Relaxed structures from a DFT study of an O vacancy near the interface of amorphous Al2O3 on β-Ga2O3(-201)

They can include metastable forms and reference structures, such as a clean host or a free molecule. Learned potentials proposed many of the starting structures, and made any amorphous part.

A reaction's end (Al48Ga60H2O161), relaxed in r2SCAN:
271
Lattice="10.5862 0 0 0.3246 10.5813 0 0 0 25.3893" pbc="T T T"
Al 0.459 9.932 0.023
Ga 5.968 8.676 0.121
Ga 3.684 6.647 0.206
Ga 9.878 2.25 0.342
Ga 7.828 0.14 0.414
Ga 1.692 4.229 0.439
O 3.382 4.847 0.815
O 5.452 6.932 0.778
O 7.605 9.07 1.028
O 0.986 2.665 1.077
O 0.403 5.513 1.06
O 4.763 9.944 1.095
O 9.592 0.464 1.173
O 3.879 1.903 1.231
O 6.205 4.014 1.157
O 8.389 6.128 1.155
O 6.649 1.428 1.257
O 2.614 7.682 1.264
O 10.491 8.486 1.295
O 1.852 10.422 1.301
O 8.809 3.384 1.397
Ga 6.457 5.876 2.019
Ga 4.342 3.752 2.082
Ga 2.081 1.591 2.219
Ga 1.046 7.171 2.221
Ga 8.694 8.016 2.172
Ga 3.215 9.262 2.153
Ga 5.068 0.781 2.41
Ga 7.267 2.894 2.477
Ga 9.379 4.942 2.472
Ga 10.848 10.099 2.623
O 4.944 5.296 3.126
O 7.126 7.35 3.148
O 2.768 3.199 3.156
O 9.904 6.712 3.24
O 3.321 0.372 3.29
O 5.502 2.513 3.327
O 7.669 4.63 3.356
O 2.08 6.018 3.415
O 4.294 8.171 3.405
O 1.51 8.811 3.374
O 9.259 9.436 3.437
O 0.636 1.069 3.467
O 10.533 3.923 3.544
O 6.452 10.24 3.495
O 8.331 1.753 3.572
Ga 3.79 6.481 3.953
Ga 5.99 8.521 4.011
Ga 7.792 0.093 4.13
Ga 10.013 2.258 4.116
Ga 1.666 4.347 4.064
Ga 3.213 0.506 5.147
Ga 9.77 6.875 5.11
Ga 5.378 2.64 5.187
Ga 7.574 4.753 5.213
Ga 1.43 8.909 5.213
O 4.907 0.949 5.719
O 7.081 3.059 5.725
O 9.286 5.202 5.695
O 0.87 7.251 5.725
O 3.102 9.41 5.734
O 2.083 1.707 5.95
O 4.225 3.828 5.943
O 1.501 4.472 5.929
O 3.677 6.59 5.859
O 8.617 8.038 5.931
O 5.874 8.696 5.894
O 10.83 10.125 5.88
O 7.679 0.247 5.966
O 9.89 2.384 5.958
O 6.424 5.948 5.951
Ga 0.526 1.092 6.912
Ga 4.86 5.369 6.939
Ga 4.118 8.343 6.942
Ga 9.273 9.564 6.919
Ga 8.13 2.006 6.983
Ga 2.678 3.24 6.986
Ga 10.305 4.133 6.958
Ga 1.91 6.217 6.954
Ga 7.062 7.486 6.96
Ga 6.274 10.478 6.972
O 9.4 0.671 7.844
O 8.703 3.614 7.908
O 6.576 1.445 8.018
O 0.901 2.887 7.991
O 3.108 5.009 7.983
O 0.355 5.647 8.004
O 5.287 7.116 7.972
O 2.546 7.76 7.954
O 7.476 9.232 7.979
O 4.734 9.885 7.986
O 1.566 0.032 8.175
O 3.727 2.18 8.213
O 5.889 4.314 8.215
O 8.087 6.429 8.221
O 10.288 8.51 8.202
Ga 3.242 0.495 8.766
Ga 5.405 2.639 8.799
Ga 7.577 4.763 8.79
Ga 9.786 6.843 8.784
Ga 1.399 8.942 8.764
Ga 9.344 0.866 9.706
H 8.661 2.212 9.673
Ga 2.964 5.149 9.85
Ga 5.171 7.263 9.836
Ga 7.362 9.414 9.838
Ga 0.73 3.036 9.859
O 0.422 1.294 10.383
O 2.442 3.479 10.402
O 4.651 5.602 10.428
O 6.861 7.727 10.402
O 9.057 9.866 10.409
O 5.874 0.02 10.629
O 3.15 0.64 10.631
O 3.997 8.441 10.611
O 1.252 9.078 10.626
O 5.261 2.804 10.665
O 10.149 4.214 10.669
O 7.447 4.871 10.668
O 1.804 6.335 10.653
O 9.647 6.994 10.655
H 7.732 2.247 11.138
Ga 1.373 0.272 11.65
Ga 3.5 2.436 11.647
Ga 4.643 9.98 11.607
Ga 6.408 1.549 11.745
Ga 5.653 4.566 11.736
Ga 0.235 5.764 11.668
Ga 7.861 6.676 11.69
Ga 2.44 7.868 11.652
Ga 10.083 8.753 11.656
Ga 8.579 3.748 11.819
O 10.707 10.285 12.645
O 4.725 1.215 12.736
O 1.982 1.816 12.658
O 4.074 3.984 12.666
O 6.287 6.139 12.666
O 8.516 8.2 12.652
O 2.872 9.616 12.669
O 9.677 2.562 12.806
O 9.076 5.443 12.794
O 0.665 7.541 12.778
O 5.656 8.939 12.847
O 7.491 0.448 12.89
O 6.856 3.471 12.872
O 1.248 4.689 12.861
O 3.428 6.858 12.955
Ga 9.199 0.884 13.36
Ga 0.79 3 13.381
Ga 7.346 9.347 13.435
Ga 2.915 5.167 13.467
Ga 5.122 7.298 13.476
Al 2.777 9.757 14.439
Al 4.644 1.254 14.539
Al 6.841 3.453 14.64
Al 9.108 5.532 14.625
Al 0.544 7.667 14.591
O 6.266 1.805 15.036
O 4.427 10.193 14.95
O 1.277 0.267 15.148
O 8.533 3.909 15.109
O 10.747 6.007 15.125
O 9.066 1 15.196
O 0.703 2.924 15.21
O 2.146 8.259 15.157
O 5.614 4.607 15.279
O 2.833 5.072 15.275
O 7.978 6.715 15.33
O 5.292 7.419 15.318
O 7.24 9.506 15.274
O 3.498 2.349 15.371
O 9.967 8.778 15.395
Al 1.832 1.739 16.013
Al 6.398 6.153 15.995
Al 7.289 0.699 16.123
Al 4.031 3.938 16.124
Al 9.625 2.754 16.217
Al 5.534 9.088 16.168
Al 10.485 10.376 16.176
Al 8.445 8.315 16.432
Al 1.339 5.189 16.455
Al 2.321 8.335 16.964
O 5.627 0.141 17.075
O 0.091 1.398 17.13
O 7.956 2.278 17.07
O 10.476 4.193 17.191
O 8.701 10.213 17.241
O 1.487 6.809 17.348
O 6.713 8.06 17.334
O 3.926 9.074 17.264
O 2.642 4.212 17.45
O 6.926 5.259 17.421
O 1.02 9.481 17.454
O 2.586 1.061 17.553
O 5.082 3.514 17.689
O 9.296 7.206 17.709
Al 4.071 0.163 17.925
Al 6.962 3.412 18.114
Al 1.059 0.448 18.293
Al 8.216 5.943 18.381
Al 3.803 4.121 18.742
Al 0.317 7.43 18.695
Al 7.78 0.535 18.827
Al 10.215 4.103 18.923
O 8.463 4.251 19
Al 6.61 8.264 19.116
O 6.619 1.911 19.18
O 10.692 5.75 19.557
O 2.09 7.907 19.629
O 4.353 0.449 19.673
O 4.169 5.568 19.671
O 7.474 6.807 19.73
O 4.909 8.341 19.713
O 7.532 9.626 19.706
O 9.137 0.684 19.889
O 0.46 2.868 19.858
O 10.289 8.587 19.927
O 1.16 0.172 19.959
O 3.478 2.94 20.014
Al 3.595 7.179 20.123
Al 5.204 2.066 20.284
Al 1.93 3.063 20.827
Al 4.403 9.715 20.799
Al 10.519 1.271 20.906
Al 1.221 9.104 20.855
Al 9.046 9.602 20.87
O 5.809 3.721 20.97
Al 5.024 5.3 21.344
Al 0.319 5.821 21.307
Al 7.98 6.495 21.402
O 1.656 4.657 21.671
O 9.235 5.237 21.839
O 4.081 6.862 21.807
O 2.907 9.424 21.771
O 8.638 8.031 21.93
O 10.593 10.237 21.923
O 5.389 1.474 21.98
O 1.563 1.817 21.959
O 0.898 7.323 22.002
O 6.402 6.237 22.081
O 5.538 9.315 22.084
O 9.489 2.207 22.233
O 8.137 10.552 22.312
Al 6.154 0.067 22.745
Al 5.605 3.134 22.766
O 4.287 4.407 22.769
Al 5.478 7.641 22.828
Al 8.888 3.732 22.895
Al 9.254 0.643 23.215
Al 2.644 4.754 23.17
O 7.191 3.701 23.492
Al 3.1 9.404 23.56
Al 1.735 1.712 23.681
Al 0.976 7.365 23.735
Al 8.622 8.283 23.68
O 6.913 7.957 23.992
O 3.054 0.525 24.101
O 2.061 3.399 24.149
O 2.192 6.126 24.212
O 9.862 7.032 24.238
O 4.266 8.153 24.189
O 1.521 8.947 24.258
O 0.233 1.021 24.356
O 5.271 2.416 24.41
O 9.757 4.138 24.403
O 9.407 9.722 24.399
O 6.199 10.494 24.5
O 8.257 1.665 24.672
Al 4.49 0.966 25.141
Al 6.822 2.875 25.147
Al 9.583 5.646 25.292

A reaction's end (Al48Ga60H2O161), relaxed in r2SCAN:
271
Lattice="10.5862 0 0 0.3246 10.5813 0 0 0 25.3893" pbc="T T T"
Al 0.458 9.935 0.023
Ga 5.968 8.683 0.118
Ga 3.684 6.653 0.2
Ga 9.88 2.251 0.338
Ga 7.828 0.145 0.408
Ga 1.693 4.231 0.438
O 3.385 4.852 0.798
O 5.451 6.94 0.764
O 0.405 5.516 1.048
O 7.607 9.075 1.019
O 0.986 2.666 1.07
O 6.211 4.017 1.134
O 8.392 6.133 1.14
O 4.762 9.951 1.08
O 9.59 0.47 1.167
O 6.652 1.435 1.239
O 3.882 1.907 1.22
O 2.613 7.689 1.255
O 10.49 8.493 1.29
O 1.848 10.429 1.297
O 8.814 3.388 1.383
Ga 6.465 5.88 1.995
Ga 4.346 3.755 2.064
Ga 3.216 9.269 2.144
Ga 2.08 1.597 2.218
Ga 1.045 7.178 2.216
Ga 8.696 8.024 2.171
Ga 5.069 0.789 2.399
Ga 7.27 2.901 2.458
Ga 9.385 4.947 2.456
Ga 10.845 10.112 2.623
O 2.77 3.206 3.139
O 4.953 5.298 3.098
O 7.129 7.353 3.133
O 9.905 6.712 3.239
O 3.322 0.376 3.282
O 5.51 2.518 3.314
O 7.675 4.633 3.339
O 2.077 6.029 3.411
O 4.29 8.186 3.401
O 1.506 8.821 3.372
O 9.258 9.446 3.439
O 0.631 1.081 3.473
O 10.528 3.936 3.547
O 6.45 10.25 3.487
O 8.323 1.77 3.571
Ga 3.8 6.481 3.925
Ga 5.996 8.524 3.995
Ga 7.787 0.108 4.125
Ga 10.004 2.275 4.118
Ga 1.671 4.351 4.053
Ga 3.227 0.505 5.138
Ga 9.776 6.856 5.112
Ga 5.391 2.643 5.173
Ga 7.572 4.762 5.188
Ga 1.42 8.922 5.205
O 4.916 0.956 5.726
O 9.274 5.194 5.737
O 7.082 3.081 5.754
O 3.692 6.584 5.833
O 0.86 7.274 5.755
O 3.077 9.43 5.768
O 4.234 3.822 5.938
O 1.496 4.467 5.925
O 6.435 5.958 5.943
O 5.887 8.711 5.888
O 10.822 10.144 5.897
O 7.689 0.268 5.972
O 2.094 1.693 5.969
O 9.869 2.395 5.973
O 8.637 8.032 5.951
Ga 0.513 1.125 6.872
Ga 4.874 5.366 6.92
Ga 1.927 6.181 6.906
Ga 4.161 8.332 6.888
Ga 9.251 9.586 6.875
Ga 8.113 2.029 7.011
Ga 2.691 3.24 6.979
Ga 10.294 4.14 6.998
Ga 7.074 7.485 6.961
Ga 6.266 10.487 6.984
O 9.378 0.722 7.906
O 2.636 7.678 7.937
O 6.582 1.442 8.048
O 0.904 2.88 7.995
O 3.117 4.989 7.969
O 0.362 5.68 8.016
O 5.318 7.121 7.957
O 7.489 9.252 7.989
O 4.705 9.889 7.992
O 8.739 3.546 8.056
O 3.706 2.182 8.244
O 5.895 4.326 8.228
O 8.104 6.453 8.248
O 1.442 0.035 8.307
O 10.313 8.634 8.311
Ga 3.207 0.494 8.781
Ga 5.397 2.643 8.779
Ga 7.588 4.782 8.792
Ga 9.801 6.891 8.81
Ga 1.548 8.802 8.783
Ga 9.99 0.098 9.498
Ga 0.705 3.048 9.845
Ga 2.945 5.179 9.823
Ga 5.15 7.298 9.808
Ga 7.351 9.462 9.842
H 8.031 2.127 10.055
O 2.421 3.508 10.422
O 4.638 5.63 10.424
O 6.828 7.77 10.434
O 0.276 1.36 10.488
O 9.039 9.847 10.5
H 8.379 1.79 10.626
O 1.806 6.409 10.639
O 3.943 8.47 10.593
O 1.185 9.174 10.621
O 5.846 0.053 10.666
O 3.104 0.678 10.666
O 5.353 2.787 10.675
O 10.17 4.266 10.683
O 7.464 4.862 10.691
O 9.635 7.021 10.702
Ga 4.6 9.972 11.604
Ga 1.356 0.324 11.725
Ga 3.452 2.464 11.662
Ga 5.666 4.575 11.66
Ga 0.28 5.818 11.668
Ga 7.841 6.731 11.698
Ga 2.438 7.896 11.702
Ga 10.049 8.743 11.763
Ga 6.255 1.535 11.852
Ga 8.686 3.914 11.874
O 1.959 1.855 12.702
O 6.964 3.268 12.728
O 4.124 3.98 12.661
O 6.313 6.082 12.703
O 8.489 8.211 12.731
O 2.85 9.622 12.696
O 10.709 10.289 12.713
O 7.509 0.5 12.795
O 4.639 1.212 12.793
O 9.671 2.598 12.786
O 9.098 5.506 12.843
O 0.679 7.565 12.816
O 5.644 8.944 12.845
O 1.275 4.727 12.868
O 3.45 6.867 12.966
Ga 9.206 0.922 13.361
Ga 0.776 3.054 13.402
Ga 7.321 9.408 13.431
Ga 2.96 5.168 13.472
Ga 5.151 7.288 13.483
Al 2.764 9.75 14.472
Al 4.614 1.234 14.597
Al 6.866 3.406 14.558
Al 0.549 7.673 14.639
Al 9.117 5.554 14.665
O 6.264 1.784 14.992
O 4.416 10.168 14.97
O 8.527 3.914 15.064
O 10.759 6.008 15.149
O 1.269 0.275 15.164
O 9.052 1.014 15.192
O 0.687 2.942 15.224
O 5.647 4.558 15.218
O 2.147 8.259 15.197
O 2.858 5.073 15.282
O 5.308 7.402 15.332
O 7.231 9.543 15.267
O 3.482 2.344 15.398
O 7.981 6.723 15.356
O 9.96 8.783 15.42
Al 6.402 6.104 15.95
Al 1.809 1.749 16.034
Al 7.272 0.712 16.134
Al 4.034 3.929 16.124
Al 9.611 2.767 16.223
Al 5.531 9.085 16.187
Al 10.477 10.386 16.183
Al 1.34 5.189 16.471
Al 8.434 8.329 16.453
O 7.935 2.312 17.038
Al 2.316 8.341 17.011
O 5.6 0.178 17.056
O 0.076 1.41 17.133
O 10.452 4.205 17.194
O 8.689 10.24 17.249
O 3.925 9.079 17.284
O 6.907 5.272 17.413
O 1.478 6.808 17.361
O 6.723 8.121 17.353
O 2.623 4.202 17.451
O 1.008 9.493 17.464
O 2.567 1.066 17.566
O 5.071 3.534 17.674
O 9.286 7.212 17.718
Al 4.057 0.173 17.932
Al 6.952 3.424 18.105
Al 1.038 0.459 18.308
Al 8.195 5.955 18.38
Al 3.791 4.13 18.741
Al 0.303 7.43 18.705
Al 7.778 0.537 18.847
Al 10.2 4.112 18.93
O 8.446 4.262 18.993
Al 6.606 8.281 19.132
O 6.614 1.918 19.164
O 10.685 5.755 19.561
O 2.091 7.922 19.613
O 4.353 0.457 19.673
O 4.16 5.578 19.662
O 7.463 6.816 19.732
O 4.904 8.351 19.716
O 7.531 9.638 19.723
O 9.146 0.694 19.884
O 0.457 2.875 19.852
O 10.285 8.594 19.929
O 1.162 0.177 19.968
O 3.473 2.945 20.006
Al 3.591 7.189 20.124
Al 5.202 2.074 20.279
Al 1.926 3.071 20.825
Al 4.4 9.724 20.803
Al 10.522 1.277 20.915
Al 1.219 9.108 20.86
Al 9.048 9.607 20.883
O 5.805 3.728 20.953
Al 5.02 5.306 21.338
Al 0.315 5.826 21.311
Al 7.976 6.501 21.405
O 1.654 4.663 21.666
O 9.23 5.241 21.831
O 4.078 6.866 21.802
O 2.905 9.427 21.769
O 8.637 8.036 21.93
O 10.591 10.241 21.923
O 5.392 1.479 21.968
O 1.561 1.825 21.956
O 0.9 7.333 21.992
O 6.396 6.24 22.079
O 5.542 9.32 22.077
O 9.489 2.212 22.226
O 8.139 10.563 22.306
Al 6.157 0.073 22.74
Al 5.602 3.138 22.757
O 4.282 4.407 22.755
Al 5.476 7.648 22.828
Al 8.886 3.735 22.889
Al 9.251 0.652 23.219
Al 2.643 4.758 23.168
O 7.189 3.702 23.476
Al 3.098 9.411 23.561
Al 1.735 1.718 23.68
Al 0.978 7.372 23.729
Al 8.622 8.284 23.684
O 6.912 7.962 23.986
O 3.054 0.532 24.091
O 2.06 3.404 24.144
O 2.192 6.136 24.198
O 9.865 7.036 24.227
O 4.264 8.162 24.179
O 0.233 1.024 24.35
O 1.519 8.955 24.252
O 5.27 2.417 24.396
O 9.758 4.144 24.387
O 9.407 9.726 24.394
O 6.201 10.499 24.49
O 8.26 1.667 24.658
Al 4.492 0.969 25.134
Al 6.822 2.875 25.135
Al 9.586 5.649 25.281

A reaction's end (Al48Ga60H2O161), relaxed in r2SCAN:
271
Lattice="10.5862 0 0 0.3246 10.5813 0 0 0 25.3893" pbc="T T T"
Al 0.456 9.939 0.026
Ga 5.965 8.686 0.123
Ga 3.672 6.665 0.219
Ga 9.871 2.261 0.345
Ga 7.823 0.15 0.418
Ga 1.683 4.242 0.442
O 3.372 4.863 0.822
O 5.442 6.948 0.786
O 7.599 9.082 1.035
O 0.977 2.677 1.084
O 0.391 5.522 1.073
O 4.758 9.959 1.103
O 9.586 0.475 1.176
O 3.873 1.917 1.236
O 6.197 4.026 1.158
O 8.382 6.142 1.16
O 6.646 1.44 1.262
O 2.603 7.7 1.286
O 10.483 8.499 1.308
O 1.843 10.435 1.312
O 8.804 3.393 1.405
Ga 6.451 5.889 2.022
Ga 4.335 3.768 2.085
Ga 2.072 1.608 2.229
Ga 1.032 7.196 2.25
Ga 8.685 8.03 2.184
Ga 3.207 9.284 2.169
Ga 5.062 0.798 2.42
Ga 7.265 2.903 2.482
Ga 9.377 4.954 2.477
Ga 10.837 10.119 2.627
O 4.932 5.316 3.131
O 2.757 3.217 3.164
O 7.115 7.367 3.157
O 3.309 0.393 3.297
O 5.496 2.533 3.329
O 9.887 6.726 3.258
O 7.658 4.648 3.351
O 2.066 6.037 3.426
O 4.283 8.195 3.416
O 1.48 8.843 3.412
O 0.624 1.082 3.488
O 9.254 9.453 3.455
O 6.452 10.262 3.507
O 8.324 1.769 3.596
O 10.517 3.933 3.566
Ga 3.776 6.505 3.956
Ga 5.982 8.543 4.016
Ga 1.653 4.364 4.071
Ga 7.79 0.106 4.158
Ga 10.007 2.269 4.152
Ga 9.741 6.908 5.132
Ga 3.174 0.541 5.157
Ga 5.362 2.663 5.187
Ga 7.55 4.789 5.201
Ga 1.362 8.98 5.256
O 4.879 0.974 5.708
O 7.061 3.1 5.731
O 9.256 5.228 5.715
O 0.84 7.298 5.735
O 3.054 9.448 5.745
O 4.208 3.856 5.938
O 1.481 4.503 5.935
O 6.401 5.983 5.942
O 3.656 6.621 5.864
O 8.597 8.085 5.947
O 5.853 8.727 5.898
O 7.675 0.277 5.996
O 2.039 1.734 5.965
O 9.861 2.408 5.997
O 10.775 10.192 5.998
Ga 4.837 5.404 6.932
Ga 4.084 8.371 6.942
Ga 0.484 1.158 7.011
Ga 8.094 2.046 6.99
Ga 2.66 3.268 6.973
Ga 10.278 4.165 6.981
Ga 1.887 6.254 6.957
Ga 7.044 7.515 6.955
Ga 9.217 9.615 7.01
Ga 6.24 10.5 6.97
O 9.284 0.82 8.028
O 6.52 1.48 7.976
O 0.899 2.919 8.005
O 8.7 3.608 7.978
O 3.096 5.037 7.985
O 0.337 5.683 7.991
O 5.271 7.141 7.973
O 2.513 7.801 7.951
O 7.45 9.256 7.998
O 4.7 9.909 7.968
O 1.535 0.079 8.218
O 3.698 2.2 8.202
O 5.874 4.346 8.201
O 8.082 6.458 8.208
O 10.262 8.54 8.223
Ga 3.232 0.513 8.771
Ga 5.374 2.67 8.761
Ga 7.56 4.799 8.772
Ga 9.778 6.864 8.8
Ga 1.37 8.98 8.779
Ga 5.184 7.248 9.841
Ga 9.098 1.034 9.894
Ga 0.787 3.041 9.873
Ga 2.995 5.147 9.857
Ga 7.362 9.376 9.868
O 0.296 1.344 10.409
H 7.457 1.359 10.363
H 8.843 2.683 10.351
O 2.508 3.461 10.402
O 4.695 5.572 10.429
O 6.878 7.678 10.418
O 9.059 9.843 10.417
O 3.104 0.633 10.63
O 5.301 2.76 10.629
O 10.349 4.362 10.634
O 7.494 4.895 10.644
O 3.987 8.404 10.606
O 1.261 9.091 10.64
O 6.072 10.452 10.607
O 1.867 6.36 10.652
O 9.677 7.018 10.664
Ga 1.341 0.284 11.615
Ga 6.384 1.419 11.632
Ga 8.786 3.766 11.65
Ga 10.085 8.761 11.645
Ga 4.59 9.918 11.633
Ga 3.525 2.404 11.655
Ga 5.733 4.501 11.676
Ga 0.331 5.825 11.701
Ga 7.903 6.649 11.699
Ga 2.466 7.867 11.665
O 1.994 1.802 12.647
O 7.004 3.232 12.641
O 4.729 1.159 12.711
O 4.168 3.935 12.663
O 6.353 6.034 12.702
O 8.542 8.175 12.669
O 2.878 9.598 12.67
O 10.719 10.279 12.652
O 7.53 0.435 12.818
O 9.734 2.575 12.81
O 9.138 5.42 12.767
O 0.7 7.534 12.784
O 5.683 8.886 12.849
O 1.331 4.687 12.874
O 3.481 6.834 12.952
Ga 9.226 0.9 13.35
Ga 0.84 3.006 13.392
Ga 7.369 9.341 13.415
Ga 3.009 5.133 13.461
Ga 5.183 7.239 13.468
Al 2.797 9.729 14.441
Al 4.675 1.199 14.518
Al 6.914 3.355 14.463
Al 9.154 5.49 14.595
Al 0.571 7.641 14.601
O 4.457 10.143 14.937
O 6.313 1.748 14.966
O 8.557 3.861 15.042
O 1.303 0.247 15.147
O 0.201 5.97 15.112
O 9.092 0.984 15.182
O 0.748 2.92 15.221
O 5.697 4.498 15.17
O 2.172 8.233 15.16
O 2.913 5.047 15.272
O 8.026 6.669 15.308
O 5.351 7.35 15.316
O 7.272 9.488 15.254
O 3.536 2.3 15.352
O 9.993 8.754 15.398
Al 6.45 6.036 15.892
Al 1.863 1.717 16.012
Al 7.311 0.675 16.109
Al 4.082 3.884 16.091
Al 9.647 2.731 16.208
Al 5.571 9.043 16.163
Al 10.508 10.354 16.172
Al 1.37 5.148 16.443
Al 8.464 8.296 16.428
O 5.646 0.138 17.046
Al 2.348 8.305 16.967
O 0.114 1.375 17.122
O 7.976 2.259 17.055
O 10.473 4.176 17.179
O 8.728 10.206 17.233
O 1.513 6.776 17.344
O 6.759 8.094 17.341
O 3.959 9.043 17.255
O 2.641 4.15 17.426
O 6.935 5.242 17.382
O 2.611 1.032 17.547
O 1.046 9.455 17.452
O 5.096 3.519 17.653
O 9.314 7.189 17.7
Al 4.101 0.138 17.912
Al 6.978 3.402 18.08
Al 1.082 0.426 18.287
Al 8.209 5.941 18.358
Al 3.806 4.108 18.717
Al 0.33 7.417 18.688
Al 7.795 0.536 18.815
Al 10.217 4.101 18.914
O 8.463 4.251 18.982
Al 6.628 8.27 19.113
O 6.622 1.912 19.159
O 10.705 5.742 19.554
O 2.103 7.903 19.621
O 4.372 0.436 19.663
O 4.171 5.554 19.655
O 7.481 6.802 19.718
O 4.923 8.334 19.712
O 7.543 9.633 19.706
O 9.143 0.689 19.887
O 0.465 2.87 19.856
O 10.298 8.582 19.92
O 1.167 0.169 19.956
O 3.488 2.932 19.997
Al 3.607 7.169 20.111
Al 5.216 2.06 20.278
Al 1.94 3.064 20.819
Al 1.228 9.1 20.85
Al 4.41 9.708 20.795
Al 10.526 1.274 20.902
Al 9.054 9.603 20.866
O 5.814 3.714 20.97
Al 5.028 5.292 21.337
Al 0.326 5.816 21.303
Al 7.985 6.493 21.393
O 1.665 4.655 21.669
O 9.239 5.236 21.836
O 4.084 6.855 21.798
O 2.911 9.423 21.769
O 8.639 8.031 21.925
O 10.597 10.238 21.92
O 5.393 1.47 21.976
O 1.57 1.821 21.956
O 0.901 7.322 22
O 6.405 6.236 22.074
O 5.541 9.312 22.084
O 9.493 2.209 22.236
O 8.139 10.55 22.317
Al 6.155 0.064 22.748
Al 5.605 3.131 22.764
O 4.287 4.404 22.765
Al 5.479 7.637 22.827
Al 8.888 3.735 22.897
Al 9.256 0.646 23.215
Al 2.647 4.757 23.172
O 7.189 3.703 23.493
Al 3.098 9.409 23.559
Al 1.734 1.718 23.681
Al 0.973 7.369 23.734
Al 8.62 8.289 23.675
O 6.912 7.959 23.994
O 3.051 0.529 24.103
O 2.057 3.406 24.154
O 2.187 6.131 24.216
O 9.86 7.039 24.239
O 4.261 8.155 24.188
O 1.519 8.951 24.262
O 0.232 1.026 24.359
O 5.269 2.416 24.41
O 9.751 4.146 24.409
O 9.407 9.726 24.403
O 6.194 10.495 24.503
O 8.254 1.672 24.676
Al 4.485 0.971 25.148
Al 6.816 2.884 25.151
Al 9.576 5.657 25.298
